Relaxed structures from a DFT study of the aqueous equilibrium [TaCl5(H2O)] + Cl⁻ ⇌ [TaCl6]⁻ + H2O

They can include metastable forms and fragments. Learned potentials proposed many of the starting structures.

A dissolved species (5 Cl, 2 H, 1 O and 1 Ta atoms, singlet), relaxed in B3LYP-D4 in a continuum of water:
9
pbc="F F F"
Ta 0.668 -0.065 0.186
Cl 0.684 -2.264 -0.691
Cl -0.292 -0.89 2.173
Cl 0.448 2.145 1.005
Cl 1.005 0.781 -1.987
Cl 2.88 -0.184 0.826
O -1.436 0.067 -0.425
H -2.204 -0.079 0.156
H -1.755 0.49 -1.243

A dissolved species (5 Cl, 2 H, 1 O and 1 Ta atoms, singlet), relaxed in B3LYP-D4 in a continuum of water:
9
pbc="F F F"
Ta -0.44 0.329 -0.428
Cl -1.594 0.725 1.588
Cl 0.85 2.279 -0.058
Cl -1.603 -1.719 -0.674
Cl -1.884 1.434 -1.846
Cl 1.122 -0.381 -2.043
O 0.935 -0.721 0.918
H 1.775 -1.142 0.661
H 0.838 -0.804 1.884

A dissolved species (6 Cl and 1 Ta atoms, charge -1, singlet), relaxed in B3LYP-D4 in a continuum of water:
7
pbc="F F F"
Ta 0 0 0
Cl -0.365 2.237 0.745
Cl 0.365 -2.237 -0.745
Cl 2.281 0.146 0.683
Cl -0.595 -0.816 2.161
Cl -2.281 -0.146 -0.683
Cl 0.595 0.816 -2.161

A dissolved species with 12 outer waters (6 Cl, 24 H, 12 O and 1 Ta atoms, charge -1, singlet), relaxed in B3LYP-D4 in a continuum of water:
43
pbc="F F F"
Ta -5.557 1.353 -1.2
Cl -5.223 2.467 0.871
Cl -5.782 0.184 -3.257
Cl -4.161 -0.462 -0.388
Cl -7.461 0.245 -0.327
Cl -6.894 3.129 -1.999
Cl -3.589 2.421 -2.069
O 0.195 -0.624 1.605
H 0.18 -0.593 0.617
H 0.877 0.05 1.827
O 0.845 2.378 -0.482
H 1.202 3.078 -1.049
H -0.029 2.713 -0.141
O 2.14 1.384 1.701
H 2.266 2.05 2.394
H 1.738 1.861 0.933
O 4.162 -2.173 2.772
H 4.242 -1.437 2.112
H 4.087 -1.733 3.633
O -1.534 3.093 0.565
H -2.191 3.064 -0.151
H -1.746 2.3 1.122
O 0.421 -0.276 -1.126
H -0.347 -0.428 -1.725
H 0.555 0.697 -1.061
O 2.576 -1.941 -0.798
H 1.815 -1.348 -1.009
H 2.28 -2.432 0.007
O 1.733 -2.987 1.65
H 2.553 -2.752 2.142
H 1.151 -2.2 1.75
O -2.088 0.853 2.037
H -2.783 0.418 1.517
H -1.291 0.277 1.92
O 3.252 -3.594 -2.888
H 3.02 -2.997 -2.134
H 4.192 -3.427 -3.052
O 4.18 -0.275 0.791
H 3.515 0.372 1.123
H 3.675 -0.825 0.148
O -1.752 -0.869 -2.723
H -2.546 -0.739 -2.176
H -1.877 -0.275 -3.48

A dissolved species with 12 outer waters (6 Cl, 24 H, 12 O and 1 Ta atoms, charge -1, singlet), relaxed in B3LYP-D4 in a continuum of water:
43
pbc="F F F"
Ta -3.822 1.829 -0.437
Cl -2.578 3.861 -0.357
Cl -4.994 -0.255 -0.457
Cl -2.387 0.917 1.3
Cl -5.268 2.641 1.261
Cl -5.242 2.688 -2.115
Cl -2.317 1 -2.076
O -0.345 -1.239 -0.434
H 0.414 -1.467 0.174
H -0.717 -0.418 -0.074
O 3.278 -1.735 -1.254
H 2.792 -1.933 -0.424
H 2.579 -1.406 -1.859
O -2.555 -2.774 0.12
H -3.293 -2.168 -0.054
H -1.75 -2.263 -0.145
O 4.07 0.863 -0.543
H 3.9 -0.069 -0.817
H 3.346 1.364 -0.978
O 1.699 2.04 -1.64
H 1.436 1.167 -2.017
H 1.265 2.087 -0.759
O -2.067 -2.944 2.815
H -2.29 -2.865 1.853
H -2.318 -2.09 3.2
O 1.117 -0.504 -2.588
H 0.48 -0.806 -1.89
H 0.682 -0.666 -3.439
O 0.634 -3.306 3.136
H -0.345 -3.2 3.019
H 0.794 -4.259 3.069
O 2.659 0.645 1.862
H 3.253 0.744 1.08
H 1.906 1.237 1.651
O 0.028 3.872 -2.912
H -0.812 3.763 -2.441
H 0.634 3.224 -2.481
O 1.755 -1.836 1.115
H 1.416 -2.383 1.866
H 2.059 -0.974 1.497
O 0.607 2.327 0.924
H 0.612 3.255 1.206
H -0.313 2.032 1.044
